Relaxed structures: In0.25Ga0.75As/GaAs0.5625Sb0.4375 on InP(001)

Each layer is strained to the substrate's lattice, and an alloy is one quasirandom cell.

A superlattice of the two layers (As39Ga41In7Sb9), relaxed in r2SCAN:
96
Lattice="8.3226 0 0 0 8.3226 0 0 0 34.3789" pbc="T T T"
In 8.273 0.009 0.596
Ga 8.3 4.148 0.634
Ga 4.215 0.091 0.671
Ga 4.178 4.083 0.704
As 2.161 0.021 1.994
As 2.061 4.143 1.968
As 6.253 4.138 2.106
As 6.169 0.028 2.18
In 2.095 6.237 3.52
Ga 6.225 6.23 3.499
In 2.072 2.088 3.564
Ga 6.243 2.097 3.57
As 4.251 2.089 5.029
As 8.226 2.078 5.04
As 4.271 6.235 4.985
As 8.211 6.247 4.962
Ga 4.21 4.181 6.356
Ga 8.265 4.189 6.363
Ga 4.215 8.303 6.365
Ga 8.265 8.297 6.37
As 2.09 4.253 7.644
As 2.081 8.23 7.668
As 6.223 4.166 7.779
As 6.239 8.32 7.802
In 2.1 2.094 9.141
Ga 2.098 6.226 9.121
Ga 6.227 6.231 9.145
Ga 6.226 2.094 9.15
As 4.179 6.248 10.543
As 8.311 6.16 10.47
As 4.272 2.074 10.635
As 8.215 2.166 10.558
Ga 4.217 4.185 11.946
Ga 8.257 4.185 11.944
Ga 4.218 8.299 11.979
In 8.271 8.3 11.988
As 2.077 4.169 13.184
As 2.186 8.315 13.334
As 6.231 4.189 13.432
As 6.143 8.301 13.533
In 2.115 2.135 14.803
Ga 6.206 2.104 14.845
In 2.094 6.186 14.829
Ga 6.219 6.221 14.896
As 8.242 2.104 16.246
As 4.242 2.119 16.34
As 8.243 6.22 16.31
As 4.231 6.2 16.354
Ga 0.036 0.029 17.596
Ga 4.113 8.321 17.647
Ga 8.281 4.131 17.684
Ga 4.201 4.159 17.758
As 2.056 0.017 19.012
As 2.057 4.144 19.031
Sb 6.258 0.004 19.146
As 6.268 4.137 19.16
Ga 2.069 2.084 20.439
Ga 2.009 6.239 20.369
Ga 6.249 2.158 20.63
Ga 6.346 6.141 20.575
As 0.062 2.094 21.908
As 4.096 2.098 21.907
As 0.083 6.224 21.91
Sb 4.11 6.228 21.95
Ga 0.1 0.004 23.27
Ga 0.115 4.153 23.294
Ga 4.054 0.12 23.378
Ga 4.038 4.044 23.401
As 2.041 0.035 24.797
Sb 6.274 0.04 24.797
As 2.041 4.124 24.809
Sb 6.271 4.123 24.807
Ga 2.072 6.232 26.124
Ga 1.985 2.09 26.234
Ga 6.242 6.249 26.312
Ga 6.369 2.076 26.427
As 0.076 2.097 27.801
Sb 4.118 2.08 27.788
Sb 0.057 6.236 27.792
Sb 4.098 6.237 27.786
Ga 0.123 0.111 29.239
Ga 0.044 4.062 29.3
Ga 4.025 0 29.35
Ga 4.133 4.154 29.37
Sb 6.271 0.025 30.709
As 2.073 4.131 30.749
As 6.261 4.119 30.667
As 2.036 0.032 30.797
Ga 6.348 6.119 32.088
Ga 1.991 6.215 32.105
Ga 2.092 2.112 32.205
Ga 6.226 2.186 32.2
As 8.306 2.196 33.529
As 8.311 6.125 33.535
As 4.178 2.108 33.614
Sb 4.189 6.229 33.573
